Relaxed point defects in Sc2ZrN2 (Immm)

Each is one defect in a periodic cell, named by the atoms that it adds and removes. Nearby atoms may have rearranged, and its site needn't be the most stable one. Unless it was free, the lattice is the bulk crystal's, which may come from another functional.

One Sc vacancy (N20Sc19Zr10), relaxed in r2SCAN:
49
Lattice="-3.2228 8.9531 0 -4.8342 -6.7148 -4.9163 -8.057 -2.2383 4.9163" pbc="T T T"
Zr -8.058 2.264 -4.862
N -6.552 -6.713 -3.425
N -6.344 2.252 -3.423
N -6.455 -2.237 -3.275
Sc -6.384 -4.525 -3.077
Sc -9.611 0.047 -3.101
Sc -6.512 0.056 -3.101
Sc -6.505 4.44 -3.076
Sc -8.04 -6.712 -1.838
Sc -8.058 -2.284 -1.789
Sc -11.272 -2.229 -1.795
Sc -4.84 -2.188 -1.795
Sc -4.853 2.253 -1.838
N -11.24 0.031 -1.661
N -4.878 0.052 -1.664
N -11.283 -4.475 -1.605
N -8.019 -4.517 -1.63
N -8.059 -0.117 -1.562
N -4.872 4.461 -1.626
N -4.833 -4.348 -1.54
Zr -12.896 -4.494 0.022
Zr -9.664 -4.512 0.002
Zr -12.849 0.024 -0.04
Zr -9.64 0.032 -0.006
Zr -6.475 0.04 -0.008
Zr -3.265 0.04 -0.043
Zr -9.651 4.446 0.006
Zr -6.455 4.468 0.009
Zr -3.228 4.457 0.008
N -11.28 -4.476 1.635
N -11.275 0.008 1.612
N -8.056 0.01 1.603
N -4.84 0.007 1.616
N -11.278 4.473 1.636
N -8.052 4.476 1.62
N -4.831 4.484 1.636
Sc -11.277 -2.228 1.762
Sc -8.055 -2.248 1.815
Sc -11.261 2.242 1.799
Sc -8.055 2.243 1.835
Sc -4.856 2.238 1.794
Sc -8.057 6.731 1.776
Sc -9.672 -4.479 3.121
Sc -9.678 0.001 3.109
Sc -6.438 0.002 3.11
Sc -9.666 4.481 3.129
N -9.669 -2.236 3.288
N -9.667 2.239 3.316
N -9.667 6.721 3.291

One N vacancy (N19Sc20Zr10), relaxed in r2SCAN:
49
Lattice="-3.2228 8.9531 0 -4.8342 -6.7148 -4.9163 -8.057 -2.2383 4.9163" pbc="T T T"
N -6.439 -6.713 -3.305
N -6.445 -2.241 -3.287
Sc -6.434 -4.48 -3.125
Sc -9.659 0.003 -3.13
Sc -6.446 -0.044 -3.105
Sc -6.445 4.516 -3.106
Sc -8.059 -6.713 -1.805
Sc -11.279 -2.238 -1.808
Sc -8.06 -2.243 -1.796
Sc -4.832 -2.241 -1.787
Sc -8.121 2.238 -1.726
Sc -4.773 2.238 -1.732
N -11.279 -4.479 -1.622
N -8.057 -4.476 -1.632
N -11.273 -0.004 -1.635
N -8.051 0.002 -1.634
N -4.841 0.002 -1.632
N -8.063 4.47 -1.633
N -4.832 4.472 -1.633
Zr -12.834 -0.004 -0.051
Zr -12.894 -4.474 -0.005
Zr -9.666 -4.459 -0.003
Zr -6.448 -4.469 0.009
Zr -9.666 -0.004 -0.006
Zr -6.446 0.021 -0.002
Zr -3.226 -0.002 -0.004
Zr -6.445 4.447 -0.015
Zr -3.223 4.466 -0.005
N -11.283 -4.475 1.621
N -8.059 -4.477 1.62
N -11.286 0.001 1.609
N -8.053 0.002 1.629
N -4.837 0.002 1.63
N -8.058 4.477 1.628
N -4.83 4.475 1.625
Sc -11.288 -2.234 1.792
Sc -8.05 -2.238 1.781
Sc -11.289 2.236 1.787
Sc -8.058 2.239 1.8
Sc -4.838 2.237 1.798
Sc -8.064 6.714 1.777
Sc -9.666 -4.476 3.117
Sc -9.667 0.002 3.108
Sc -6.445 -0.01 3.14
Sc -9.671 4.485 3.139
N -9.676 -2.239 3.287
N -9.667 2.242 3.289
N -9.667 6.715 3.318
Zr -8.113 -2.242 4.865
